Relaxed structures from a DFT study of gaseous Sb(NH2); name: amidoantimony

They can include metastable forms and fragments. An ion may have rearranged or come apart. Learned potentials proposed many of the starting structures.

The neutral form of Sb(NH2) (2 H, 1 N and 1 Sb atoms, triplet), relaxed in ωB97X-D3(BJ):
4
pbc="F F F"
Sb 0.465 -0.167 1.68
N 0.08 0.17 -0.274
H 0.269 -0.59 -0.912
H -0.813 0.587 -0.495

The cation of Sb(NH2) (2 H, 1 N and 1 Sb atoms, charge +1, doublet), relaxed in ωB97X-D3(BJ):
4
pbc="F F F"
Sb -0.801 1.457 0.431
N 0.092 -0.168 -0.05
H 0.588 -0.299 -0.925
H 0.121 -0.99 0.543

The anion of Sb(NH2) (2 H, 1 N and 1 Sb atoms, charge -1, doublet), relaxed in ωB97X-D3(BJ):
4
pbc="F F F"
Sb 0.429 -0.225 1.716
N 0.108 0.224 -0.308
H 0.29 -0.562 -0.918
H -0.827 0.563 -0.49
